Relaxed crystal structures

Na2CdBr4 (Cmmm), relaxed in r2SCAN+rVV10:
{"group": "Cmmm", "cell": {"a": 8.31, "b": 11.697, "c": 4.069}, "sites": [["Na", "4e", 0.25, 0.25, 0], ["Cd", "2c", 0.5, 0, 0.5], ["Br", "4g", 0.2673, 0, 0], ["Br", "4j", 0, 0.2618, 0.5]]}

Cs2CdI4 (Pnma), no spin, relaxed in r2SCAN+rVV10:
{"group": "Pnma", "cell": {"a": 10.863, "b": 8.384, "c": 14.736}, "sites": [["Cs", "4c", 0.1132, 0.25, 0.0808], ["Cs", "4c", 0.9786, 0.25, 0.6656], ["Cd", "4c", 0.2214, 0.25, 0.4237], ["I", "4c", 0.9678, 0.25, 0.4036], ["I", "4c", 0.319, 0.25, 0.5994], ["I", "8d", 0.3287, 0.9848, 0.3433]]}

Na2HgCl4 (Cmmm), relaxed in r2SCAN+rVV10:
{"group": "Cmmm", "cell": {"a": 7.827, "b": 11.12, "c": 3.923}, "sites": [["Na", "4e", 0.25, 0.25, 0], ["Hg", "2c", 0.5, 0, 0.5], ["Cl", "4g", 0.2629, 0, 0], ["Cl", "4j", 0, 0.2596, 0.5]]}

Na2HgCl4 (Pbam), no spin, relaxed in r2SCAN+rVV10:
{"group": "Pbam", "cell": {"a": 7.046, "b": 11.637, "c": 3.997}, "sites": [["Hg", "2a", 0, 0, 0], ["Na", "4h", 0.0944, 0.3171, 0.5], ["Cl", "4h", 0.2548, 0.0465, 0.5], ["Cl", "4g", 0.376, 0.2922, 0]]}

Na2ZnI4 (Pnma), relaxed in r2SCAN+rVV10:
{"group": "Pnma", "cell": {"a": 15.414, "b": 9.045, "c": 7.27}, "sites": [["Na", "4a", 0, 0, 0], ["Na", "4c", 0.2646, 0.25, 0.9897], ["Zn", "4c", 0.0878, 0.25, 0.3959], ["I", "4c", 0.0896, 0.25, 0.7519], ["I", "4c", 0.4298, 0.25, 0.2408], ["I", "8d", 0.1671, 0.0193, 0.2522]]}

K2HgCl4 (Pbam), relaxed in r2SCAN+rVV10:
{"group": "Pbam", "cell": {"a": 7.692, "b": 11.753, "c": 4.368}, "sites": [["Hg", "2a", 0, 0, 0], ["K", "4h", 0.091, 0.3202, 0.5], ["Cl", "4h", 0.228, 0.0591, 0.5], ["Cl", "4g", 0.3774, 0.3059, 0]]}

K2HgCl4 (Cmmm), relaxed in r2SCAN+rVV10:
{"group": "Cmmm", "cell": {"a": 9.099, "b": 12.16, "c": 4.11}, "sites": [["K", "4e", 0.25, 0.25, 0], ["Hg", "2c", 0.5, 0, 0.5], ["Cl", "4g", 0.2996, 0, 0], ["Cl", "4j", 0, 0.2827, 0.5]]}

Cs2HgCl4 (P21212), relaxed in r2SCAN+rVV10:
{"group": "P2_12_12", "cell": {"a": 8.488, "b": 12.592, "c": 4.682}, "sites": [["Hg", "2a", 0, 0, 0.1314], ["Cs", "4c", 0.0886, 0.3232, 0.5003], ["Cl", "4c", 0.2202, 0.0639, 0.4906], ["Cl", "4c", 0.3878, 0.3267, 0.0034]]}

Li2CdBr4 (Cmmm), relaxed in r2SCAN+rVV10:
{"group": "Cmmm", "cell": {"a": 7.742, "b": 11.071, "c": 3.92}, "sites": [["Li", "4e", 0.25, 0.25, 0], ["Cd", "2c", 0.5, 0, 0.5], ["Br", "4g", 0.2482, 0, 0], ["Br", "4j", 0, 0.2502, 0.5]]}

Li2ZnI4 (Fd-3m), relaxed in r2SCAN+rVV10:
{"group": "Fd-3m", "origin": 2, "cell": {"a": 11.929}, "sites": [["Zn", "8a", 0.125, 0.125, 0.125], ["Li", "16d", 0.5, 0.5, 0.5], ["I", "32e", 0.2522, 0.2522, 0.2522]]}

Na2CdBr4 (Pbam), relaxed in r2SCAN+rVV10:
{"group": "Pbam", "cell": {"a": 7.408, "b": 12.549, "c": 4.097}, "sites": [["Cd", "2a", 0, 0, 0], ["Na", "4h", 0.0955, 0.3182, 0.5], ["Br", "4h", 0.2497, 0.0434, 0.5], ["Br", "4g", 0.3809, 0.2943, 0]]}
